Relaxed structures from a DFT study of SiH2(NHtBu)2 adsorbed on fluorinated wurtzite ZnO(10-10), with 11.9 F per nm²

They can include metastable forms and reference structures, such as a clean host or a free molecule. Learned potentials proposed many of the starting structures, and made any amorphous part.

A slab (C8F48H22N2O72SiZn96), relaxed in r2SCAN+rVV10 with the first 108 atoms held:
249
Lattice="13.9097 0 0 -5.8234 14.46 0 0 0 37" pbc="T T F"
F 13.657 0.016 5
F 5.731 2.426 5
F 11.716 4.836 5
F 3.79 7.246 5
F 9.775 9.656 5
F 1.849 12.066 5
F 2.727 1.533 5.566
F 8.711 3.943 5.566
F 0.785 6.353 5.566
F 6.77 8.763 5.566
F -1.156 11.173 5.566
F 4.829 13.583 5.566
Zn 1.245 0.408 6.164
Zn 7.229 2.818 6.164
Zn -0.696 5.228 6.164
Zn 5.288 7.638 6.164
Zn -2.637 10.048 6.164
Zn 3.347 12.458 6.164
Zn 4.421 1.987 6.353
Zn 10.405 4.397 6.353
Zn 2.48 6.807 6.353
Zn 8.464 9.217 6.353
Zn 0.539 11.627 6.353
Zn 6.523 14.037 6.353
O 8.132 1.248 6.753
O 0.207 3.658 6.753
O 6.191 6.068 6.753
O -1.734 8.478 6.753
O 4.25 10.888 6.753
O -3.675 13.298 6.753
F 5.126 0.111 6.923
F 11.11 2.521 6.923
F 3.185 4.931 6.923
F 9.169 7.341 6.923
F 1.244 9.751 6.923
F 7.228 12.161 6.923
Zn 7.046 0.009 7.645
O 13.606 0.582 7.563
Zn -0.88 2.418 7.645
O 5.681 2.992 7.563
Zn 5.105 4.829 7.645
O 11.665 5.402 7.563
Zn -2.821 7.239 7.645
O 3.74 7.812 7.563
Zn 3.163 9.649 7.645
O 9.724 10.222 7.563
Zn -4.762 12.059 7.645
O 1.798 12.632 7.563
Zn 9.713 1.339 7.679
Zn 1.788 3.749 7.679
Zn 7.772 6.159 7.679
Zn -0.153 8.569 7.679
Zn 5.831 10.979 7.679
Zn -2.094 13.389 7.679
F 2.922 2.118 7.988
F 8.906 4.528 7.988
F 0.981 6.938 7.988
F 6.965 9.348 7.988
F -0.961 11.758 7.988
F 5.024 14.168 7.988
Zn 13.888 0.024 9.412
Zn 5.962 2.434 9.412
Zn 11.947 4.844 9.412
Zn 4.021 7.254 9.412
Zn 10.005 9.664 9.412
Zn 2.08 12.074 9.412
O 6.696 0.603 9.505
O 12.681 3.013 9.505
O 4.755 5.423 9.505
O 10.739 7.833 9.505
O 2.814 10.243 9.505
O 8.798 12.653 9.505
O 9.691 1.833 9.573
O 1.766 4.242 9.573
O 7.75 6.652 9.573
O -0.175 9.062 9.573
O 5.809 11.473 9.573
O -2.116 13.883 9.573
Zn 3 1.22 9.766
Zn 8.985 3.63 9.766
Zn 1.059 6.04 9.766
Zn 7.043 8.45 9.766
Zn -0.882 10.86 9.766
Zn 5.102 13.27 9.766
Zn 8.406 0.615 10.447
Zn 11.454 1.827 10.44
Zn 0.481 3.025 10.447
Zn 3.529 4.237 10.44
Zn 6.465 5.435 10.447
Zn 9.513 6.647 10.44
Zn -1.46 7.845 10.447
Zn 1.588 9.057 10.44
Zn 4.524 10.255 10.447
Zn 7.572 11.467 10.44
Zn -3.401 12.665 10.447
Zn -0.353 13.877 10.44
O 12.227 0.025 10.519
O 1.209 1.193 10.48
O 4.302 2.435 10.519
O 7.193 3.603 10.48
O 10.286 4.845 10.519
O -0.732 6.013 10.48
O 2.361 7.255 10.519
O 5.252 8.423 10.48
O 8.345 9.665 10.519
O -2.673 10.833 10.48
O 0.42 12.075 10.519
O 3.311 13.243 10.48
O 5.249 0.025 12.303
Zn 1.419 0.606 12.342
O 8.137 1.181 12.334
O 11.255 2.41 12.316
Zn 7.405 3.013 12.342
O 0.212 3.577 12.344
O 3.34 4.842 12.315
O 6.252 6.019 12.325
O 9.353 7.245 12.316
Zn 5.501 7.841 12.336
O 1.369 9.618 12.325
Zn -2.422 10.218 12.344
O 4.268 10.82 12.332
O 7.373 12.064 12.308
Zn 3.494 12.629 12.332
O -3.663 13.239 12.336
Zn 4.513 1.842 12.38
Zn 10.532 4.239 12.373
Zn -0.487 5.433 12.378
Zn 2.585 6.666 12.389
O -1.654 8.396 12.362
Zn 8.598 9.057 12.37
Zn 0.621 11.434 12.376
Zn 6.625 13.879 12.377
Zn 9.946 1.174 12.998
Zn 2.012 3.64 13.028
Zn 6.066 10.841 13.028
Zn 8.04 6.039 13.052
Zn 0.138 8.338 13.141
Zn -1.879 13.29 13.071
O 2.722 1.824 13.2
O 8.726 4.224 13.182
O 6.809 9.052 13.205
O -1.166 11.486 13.209
O 4.818 13.834 13.175
O 13.655 0.608 13.331
O 5.723 3.029 13.329
O 0.854 6.538 13.317
O 3.821 7.866 13.288
O -4.112 10.248 13.323
O 1.812 12.663 13.311
Zn 6.899 0.028 13.406
Zn 5.014 4.866 13.384
O 11.736 5.392 13.356
Zn -2.893 7.226 13.425
Zn 3.035 9.669 13.424
Zn 9.033 12.062 13.405
Zn 12.903 2.43 13.451
F 9.772 2.022 14.801
F 7.899 6.906 14.847
F -0.014 9.394 14.833
F 5.931 11.679 14.829
F 1.94 4.184 14.925
F -2.033 14.204 14.85
Zn 2.677 1.461 15.102
Zn 8.743 3.749 15.066
Zn 6.819 8.596 15.1
Zn -1.16 11.011 15.098
Zn 4.784 13.308 15.056
O 6.566 0.6 15.246
Zn 6.053 2.455 15.189
Zn -1.796 4.803 15.236
O 4.84 5.519 15.21
Zn 4.172 7.332 15.157
Zn -3.787 9.682 15.185
O 2.789 10.321 15.247
Zn 2.143 12.122 15.178
Zn -5.746 14.452 15.173
O 12.536 2.914 15.324
Zn 1.035 6.022 15.321
O 10.712 7.851 15.254
O 8.73 12.617 15.254
F 2.215 7.621 15.588
F 12.026 0.022 15.731
F 10.112 4.967 15.796
F 4.111 2.609 15.905
F 8.202 9.768 15.904
F 0.221 12.202 15.887
O 7.195 3.668 16.045
O -0.709 6.143 15.956
O 1.15 1.229 16.114
O 5.26 8.553 16.072
O -2.707 10.926 16.083
O 3.24 13.371 16.051
Zn 11.172 1.841 16.34
Zn 3.626 4.545 16.431
Zn 1.505 9.307 16.442
Zn -0.527 14.065 16.444
Zn 9.504 6.827 16.451
Zn 7.471 11.643 16.47
Zn 8.093 0.442 16.634
Zn 6.405 5.315 16.58
Zn -1.601 7.686 16.587
Zn 4.323 10.116 16.626
Zn -3.636 12.489 16.648
Zn 0.02 2.558 16.833
F 2.085 5.483 17.032
F 9.483 1.635 17.27
F 7.847 6.399 17.303
F -0.161 8.811 17.271
F 5.783 11.248 17.284
F -2.192 13.629 17.297
H 11.902 4.457 17.466
F 6.602 0.042 17.814
F 12.395 1.673 17.8
F 4.981 4.819 17.799
F 10.844 7.232 17.806
F 2.828 9.708 17.802
F 8.777 12.117 17.829
H 2.578 2.481 18
H 0.804 4.571 18.037
N 0.275 3.767 18.402
H 3.016 4.038 18.795
Si -1.364 4.416 18.811
C 2.573 3.051 18.937
H 9.196 3.858 18.903
H 0.699 1.086 19.007
H 9.896 5.462 19.224
H -1.204 5.795 19.31
C 1.156 3.158 19.492
H 3.211 2.512 19.637
H 11.547 2.512 19.572
C 9.474 4.566 19.689
C 0.66 1.766 19.862
N 11.687 3.454 19.921
H -0.357 1.789 20.246
H 8.564 4.87 20.212
H 1.462 5.092 20.432
H 1.312 1.359 20.636
H 9.545 1.978 20.567
C 10.481 3.929 20.654
C 1.151 4.082 20.708
H 0.161 4.125 21.164
C 9.857 2.707 21.319
H 11.375 5.817 21.264
H 1.851 3.707 21.457
C 10.908 4.94 21.715
H 8.976 2.994 21.894
H 10.572 2.229 21.993
H 10.038 5.282 22.279
H 11.617 4.486 22.41

A slab (C8F48H22N2O72SiZn96), relaxed in r2SCAN+rVV10 with the first 108 atoms held:
249
Lattice="13.9097 0 0 -5.8234 14.46 0 0 0 37" pbc="T T F"
F 13.657 0.016 5
F 5.731 2.426 5
F 11.716 4.836 5
F 3.79 7.246 5
F 9.775 9.656 5
F 1.849 12.066 5
F 2.727 1.533 5.566
F 8.711 3.943 5.566
F 0.785 6.353 5.566
F 6.77 8.763 5.566
F -1.156 11.173 5.566
F 4.829 13.583 5.566
Zn 1.245 0.408 6.164
Zn 7.229 2.818 6.164
Zn -0.696 5.228 6.164
Zn 5.288 7.638 6.164
Zn -2.637 10.048 6.164
Zn 3.347 12.458 6.164
Zn 4.421 1.987 6.353
Zn 10.405 4.397 6.353
Zn 2.48 6.807 6.353
Zn 8.464 9.217 6.353
Zn 0.539 11.627 6.353
Zn 6.523 14.037 6.353
O 8.132 1.248 6.753
O 0.207 3.658 6.753
O 6.191 6.068 6.753
O -1.734 8.478 6.753
O 4.25 10.888 6.753
O -3.675 13.298 6.753
F 5.126 0.111 6.923
F 11.11 2.521 6.923
F 3.185 4.931 6.923
F 9.169 7.341 6.923
F 1.244 9.751 6.923
F 7.228 12.161 6.923
Zn 7.046 0.009 7.645
O 13.606 0.582 7.563
Zn -0.88 2.418 7.645
O 5.681 2.992 7.563
Zn 5.105 4.829 7.645
O 11.665 5.402 7.563
Zn -2.821 7.239 7.645
O 3.74 7.812 7.563
Zn 3.163 9.649 7.645
O 9.724 10.222 7.563
Zn -4.762 12.059 7.645
O 1.798 12.632 7.563
Zn 9.713 1.339 7.679
Zn 1.788 3.749 7.679
Zn 7.772 6.159 7.679
Zn -0.153 8.569 7.679
Zn 5.831 10.979 7.679
Zn -2.094 13.389 7.679
F 2.922 2.118 7.988
F 8.906 4.528 7.988
F 0.981 6.938 7.988
F 6.965 9.348 7.988
F -0.961 11.758 7.988
F 5.024 14.168 7.988
Zn 13.888 0.024 9.412
Zn 5.962 2.434 9.412
Zn 11.947 4.844 9.412
Zn 4.021 7.254 9.412
Zn 10.005 9.664 9.412
Zn 2.08 12.074 9.412
O 6.696 0.603 9.505
O 12.681 3.013 9.505
O 4.755 5.423 9.505
O 10.739 7.833 9.505
O 2.814 10.243 9.505
O 8.798 12.653 9.505
O 9.691 1.833 9.573
O 1.766 4.242 9.573
O 7.75 6.652 9.573
O -0.175 9.062 9.573
O 5.809 11.473 9.573
O -2.116 13.883 9.573
Zn 3 1.22 9.766
Zn 8.985 3.63 9.766
Zn 1.059 6.04 9.766
Zn 7.043 8.45 9.766
Zn -0.882 10.86 9.766
Zn 5.102 13.27 9.766
Zn 8.406 0.615 10.447
Zn 11.454 1.827 10.44
Zn 0.481 3.025 10.447
Zn 3.529 4.237 10.44
Zn 6.465 5.435 10.447
Zn 9.513 6.647 10.44
Zn -1.46 7.845 10.447
Zn 1.588 9.057 10.44
Zn 4.524 10.255 10.447
Zn 7.572 11.467 10.44
Zn -3.401 12.665 10.447
Zn -0.353 13.877 10.44
O 12.227 0.025 10.519
O 1.209 1.193 10.48
O 4.302 2.435 10.519
O 7.193 3.603 10.48
O 10.286 4.845 10.519
O -0.732 6.013 10.48
O 2.361 7.255 10.519
O 5.252 8.423 10.48
O 8.345 9.665 10.519
O -2.673 10.833 10.48
O 0.42 12.075 10.519
O 3.311 13.243 10.48
O 5.245 0.026 12.303
Zn 1.414 0.605 12.345
O 8.139 1.181 12.335
O 11.257 2.409 12.316
Zn 7.408 3.013 12.343
O 0.21 3.574 12.348
O 3.342 4.841 12.316
O 6.258 6.02 12.322
O 9.353 7.249 12.316
Zn 5.505 7.841 12.335
O 1.37 9.618 12.325
Zn -2.424 10.22 12.345
O 4.27 10.821 12.332
O 7.374 12.062 12.309
Zn 3.497 12.63 12.334
O -3.667 13.238 12.337
Zn 4.509 1.842 12.382
Zn 10.53 4.235 12.37
Zn -0.485 5.431 12.373
Zn 2.587 6.665 12.388
O -1.653 8.4 12.361
Zn 8.598 9.061 12.371
Zn 0.619 11.433 12.374
Zn 6.624 13.877 12.378
Zn 9.948 1.174 13
Zn 2.012 3.641 13.029
Zn 6.067 10.84 13.032
Zn 8.043 6.039 13.054
Zn 0.14 8.337 13.14
Zn -1.883 13.293 13.073
O 2.717 1.824 13.203
O 8.729 4.225 13.185
O 6.811 9.051 13.208
O -1.168 11.489 13.208
O 4.821 13.834 13.183
O 13.65 0.606 13.336
O 5.725 3.025 13.328
O 11.732 5.4 13.341
O 0.853 6.536 13.314
O 3.825 7.864 13.284
O -4.111 10.245 13.331
O 1.811 12.662 13.304
Zn 6.897 0.026 13.401
Zn 5.021 4.865 13.377
Zn -2.894 7.234 13.423
Zn 3.037 9.665 13.42
Zn 9.033 12.061 13.411
Zn 12.901 2.428 13.46
F 9.783 2.025 14.798
F -0.018 9.392 14.832
F 5.935 11.681 14.831
F 1.958 4.189 14.93
F 7.912 6.907 14.85
F -2.051 14.208 14.851
Zn 2.655 1.469 15.108
Zn 8.756 3.744 15.069
Zn 6.822 8.592 15.103
Zn -1.165 11.006 15.095
Zn 4.786 13.311 15.067
Zn 0.07 -0.001 15.185
O 6.558 0.589 15.243
Zn 6.065 2.447 15.186
Zn -1.793 4.802 15.202
O 4.863 5.527 15.2
Zn 4.172 7.332 15.156
Zn -3.781 9.668 15.191
O 2.79 10.315 15.243
Zn 2.135 12.111 15.167
O 12.521 2.921 15.33
Zn 1.049 6.022 15.316
O 10.729 7.838 15.263
O 8.726 12.623 15.258
F 2.209 7.634 15.556
F 12.024 0.019 15.771
F 10.134 4.949 15.815
F 4.116 2.598 15.895
F 8.206 9.766 15.902
F 0.214 12.2 15.881
O 7.202 3.668 16.037
O -0.695 6.107 15.962
O 1.118 1.264 16.11
O 5.26 8.554 16.071
O -2.71 10.922 16.084
O 3.237 13.342 16.054
Zn 11.168 1.838 16.359
Zn 3.657 4.533 16.405
Zn 1.508 9.306 16.439
Zn -0.548 14.061 16.434
Zn 9.52 6.814 16.458
Zn 7.467 11.64 16.469
Zn 8.074 0.401 16.636
Zn 6.419 5.317 16.574
Zn -1.583 7.654 16.603
Zn 4.322 10.118 16.623
Zn -3.644 12.48 16.648
Zn -0.002 2.602 16.862
F 2.161 5.533 17.015
F 9.47 1.579 17.249
F 7.857 6.399 17.305
F -0.152 8.797 17.268
F 5.781 11.246 17.285
F -2.211 13.633 17.297
H 11.878 4.562 17.659
F 6.576 0.023 17.812
F 12.369 1.787 17.834
F 4.998 4.806 17.793
F 10.859 7.204 17.817
F 2.829 9.704 17.8
F 8.773 12.102 17.831
H 2.405 2.125 17.977
H 0.986 4.584 17.958
H 9.95 3.66 18.371
N 0.382 3.856 18.364
H 3.162 3.656 18.555
C 2.562 2.786 18.834
Si -1.131 4.787 18.803
H -0.618 6.175 18.888
H 9.657 5.256 19.1
H 0.425 1.205 19.262
C 9.659 4.18 19.283
C 1.233 3.212 19.453
H 8.64 3.863 19.514
H 3.152 2.229 19.564
H 11.029 1.823 19.775
C 0.527 1.987 20.017
H 1.956 5.152 20.113
N 11.95 4.363 20.217
H -0.467 2.234 20.384
C 10.579 3.833 20.451
C 1.512 4.249 20.54
C 10.62 2.318 20.656
H 1.12 1.584 20.84
H 9.615 1.929 20.835
H 0.606 4.527 21.081
H -1.539 4.653 21.088
H 2.213 3.84 21.269
H 11.241 2.064 21.519
H 10 5.597 21.571
C 10.053 4.516 21.712
H 9.056 4.148 21.956
H 10.704 4.305 22.566

A slab (C8F48H22N2O72SiZn96), relaxed in r2SCAN+rVV10 with the first 108 atoms held:
249
Lattice="13.9097 0 0 -5.8234 14.46 0 0 0 37" pbc="T T F"
F 13.657 0.016 5
F 5.731 2.426 5
F 11.716 4.836 5
F 3.79 7.246 5
F 9.775 9.656 5
F 1.849 12.066 5
F 2.727 1.533 5.566
F 8.711 3.943 5.566
F 0.785 6.353 5.566
F 6.77 8.763 5.566
F -1.156 11.173 5.566
F 4.829 13.583 5.566
Zn 1.245 0.408 6.164
Zn 7.229 2.818 6.164
Zn -0.696 5.228 6.164
Zn 5.288 7.638 6.164
Zn -2.637 10.048 6.164
Zn 3.347 12.458 6.164
Zn 4.421 1.987 6.353
Zn 10.405 4.397 6.353
Zn 2.48 6.807 6.353
Zn 8.464 9.217 6.353
Zn 0.539 11.627 6.353
Zn 6.523 14.037 6.353
O 8.132 1.248 6.753
O 0.207 3.658 6.753
O 6.191 6.068 6.753
O -1.734 8.478 6.753
O 4.25 10.888 6.753
O -3.675 13.298 6.753
F 5.126 0.111 6.923
F 11.11 2.521 6.923
F 3.185 4.931 6.923
F 9.169 7.341 6.923
F 1.244 9.751 6.923
F 7.228 12.161 6.923
Zn 7.046 0.009 7.645
O 13.606 0.582 7.563
Zn -0.88 2.418 7.645
O 5.681 2.992 7.563
Zn 5.105 4.829 7.645
O 11.665 5.402 7.563
Zn -2.821 7.239 7.645
O 3.74 7.812 7.563
Zn 3.163 9.649 7.645
O 9.724 10.222 7.563
Zn -4.762 12.059 7.645
O 1.798 12.632 7.563
Zn 9.713 1.339 7.679
Zn 1.788 3.749 7.679
Zn 7.772 6.159 7.679
Zn -0.153 8.569 7.679
Zn 5.831 10.979 7.679
Zn -2.094 13.389 7.679
F 2.922 2.118 7.988
F 8.906 4.528 7.988
F 0.981 6.938 7.988
F 6.965 9.348 7.988
F -0.961 11.758 7.988
F 5.024 14.168 7.988
Zn 13.888 0.024 9.412
Zn 5.962 2.434 9.412
Zn 11.947 4.844 9.412
Zn 4.021 7.254 9.412
Zn 10.005 9.664 9.412
Zn 2.08 12.074 9.412
O 6.696 0.603 9.505
O 12.681 3.013 9.505
O 4.755 5.423 9.505
O 10.739 7.833 9.505
O 2.814 10.243 9.505
O 8.798 12.653 9.505
O 9.691 1.833 9.573
O 1.766 4.242 9.573
O 7.75 6.652 9.573
O -0.175 9.062 9.573
O 5.809 11.473 9.573
O -2.116 13.883 9.573
Zn 3 1.22 9.766
Zn 8.985 3.63 9.766
Zn 1.059 6.04 9.766
Zn 7.043 8.45 9.766
Zn -0.882 10.86 9.766
Zn 5.102 13.27 9.766
Zn 8.406 0.615 10.447
Zn 11.454 1.827 10.44
Zn 0.481 3.025 10.447
Zn 3.529 4.237 10.44
Zn 6.465 5.435 10.447
Zn 9.513 6.647 10.44
Zn -1.46 7.845 10.447
Zn 1.588 9.057 10.44
Zn 4.524 10.255 10.447
Zn 7.572 11.467 10.44
Zn -3.401 12.665 10.447
Zn -0.353 13.877 10.44
O 12.227 0.025 10.519
O 1.209 1.193 10.48
O 4.302 2.435 10.519
O 7.193 3.603 10.48
O 10.286 4.845 10.519
O -0.732 6.013 10.48
O 2.361 7.255 10.519
O 5.252 8.423 10.48
O 8.345 9.665 10.519
O -2.673 10.833 10.48
O 0.42 12.075 10.519
O 3.311 13.243 10.48
O 5.253 0.024 12.302
Zn 1.438 0.618 12.342
O 8.138 1.164 12.316
O 11.181 2.41 12.277
Zn 7.438 3.002 12.344
O 3.324 4.813 12.332
O 6.23 6.002 12.345
O 9.329 7.232 12.313
O -1.683 8.403 12.343
O 1.404 9.632 12.316
Zn -2.432 10.222 12.343
O 4.268 10.821 12.33
O 7.337 12.074 12.293
Zn 3.536 12.656 12.346
O -3.663 13.244 12.338
Zn 4.527 1.847 12.383
O 0.23 3.593 12.367
Zn 10.533 4.263 12.388
Zn -0.52 5.44 12.357
Zn 2.597 6.648 12.374
Zn 5.484 7.832 12.351
Zn 8.577 9.038 12.374
Zn 0.671 11.451 12.37
Zn 6.625 13.9 12.374
Zn -1.849 13.225 13.008
Zn 9.916 1.221 13.107
Zn 2.009 3.643 13.132
Zn 8.03 6.01 13.058
Zn 0.097 8.438 13.092
Zn 6.061 10.844 13.056
O 8.742 4.211 13.225
O 0.817 6.625 13.233
O 6.791 9.048 13.217
O -1.121 11.442 13.184
O 4.846 13.874 13.216
O -0.244 0.649 13.333
O 2.728 1.823 13.269
O 5.755 3.009 13.331
O -2.188 5.462 13.34
O 3.807 7.817 13.343
O -4.117 10.22 13.311
Zn 9.021 12.017 13.345
O 1.859 12.643 13.339
Zn 6.923 0.006 13.397
Zn 12.841 2.447 13.384
Zn 5.009 4.829 13.415
Zn 10.977 7.277 13.45
Zn 3.064 9.649 13.419
F 7.955 6.936 14.825
F -1.878 13.972 14.842
F 9.32 1.811 14.901
F -0.032 9.386 14.85
F 5.788 11.573 14.877
O 12.06 2.942 15.047
F 1.974 4.486 14.98
Zn 2.87 1.205 15.085
Zn 8.824 3.755 15.128
Zn 0.828 6.145 15.126
Zn 6.824 8.578 15.114
Zn -1.116 11.081 15.114
Zn 4.87 13.347 15.087
Zn -5.755 14.389 15.097
O 6.694 0.549 15.247
Zn 6.21 2.403 15.165
Zn -1.84 4.8 15.228
Zn 4.147 7.215 15.203
Zn -3.749 9.793 15.223
Zn 2.223 12.073 15.198
O 8.593 12.513 15.153
O 4.73 5.374 15.272
O 10.711 7.938 15.274
O 2.785 10.223 15.259
F 4.269 2.372 15.828
F 12.131 0.018 15.865
F 10.094 5.049 15.887
F 2.215 7.341 15.893
O -0.771 6.093 16.031
F 8.24 9.687 15.97
O -2.747 11.19 15.966
F 0.327 12.142 15.961
O 7.224 3.691 16.064
O 5.25 8.468 16.059
O 3.345 13.269 16.106
O 1.562 0.449 16.191
Zn 3.567 4.226 16.43
Zn -3.575 12.868 16.444
Zn 8.384 0.497 16.546
Zn 11.601 1.914 16.546
Zn 9.426 6.903 16.456
Zn 1.54 9.234 16.468
Zn 7.564 11.59 16.498
Zn -0.265 14.067 16.55
Zn 6.304 5.244 16.646
Zn -1.655 7.669 16.616
Zn 4.377 10.073 16.602
F 2.184 3.203 17.333
F 7.727 6.433 17.265
F -0.14 8.739 17.268
F 5.932 11.085 17.344
F 9.953 1.459 17.352
F -1.932 13.708 17.383
F -0.729 2.187 17.639
Zn 1.124 1.601 17.703
F 6.93 0.158 17.818
F 4.816 4.755 17.821
F 10.762 7.297 17.815
F 2.888 9.675 17.806
F 8.933 12.268 17.772
H 7.103 14.166 18.252
H 3.486 1.924 19.1
H -3.984 14.149 19.062
N 1.232 0.459 19.354
Si 7.677 14.194 19.619
H 5.312 11.727 19.687
H 1.417 3.167 19.753
H 8.194 11.971 19.792
H 3.885 0.372 19.856
C 3.415 1.344 20.024
N 7.766 12.676 20.379
H 12.748 0.689 20.456
C 1.965 1.187 20.471
H 7.051 10.091 20.508
H 5.059 13.259 20.536
C 1.317 2.554 20.655
C 5.342 12.21 20.665
H 3.986 1.873 20.787
H 0.259 2.47 20.903
H 4.591 11.743 21.306
C 6.741 12.091 21.279
H 1.815 3.088 21.465
C 7.094 10.619 21.465
H -3.532 13.834 21.624
C 1.898 0.382 21.766
H 8.1 10.514 21.876
H 0.874 0.295 22.131
H 6.39 10.139 22.145
H 2.49 0.88 22.535
H 6.566 13.871 22.518
C 6.786 12.807 22.628
H 7.772 12.701 23.083
H 6.042 12.385 23.306
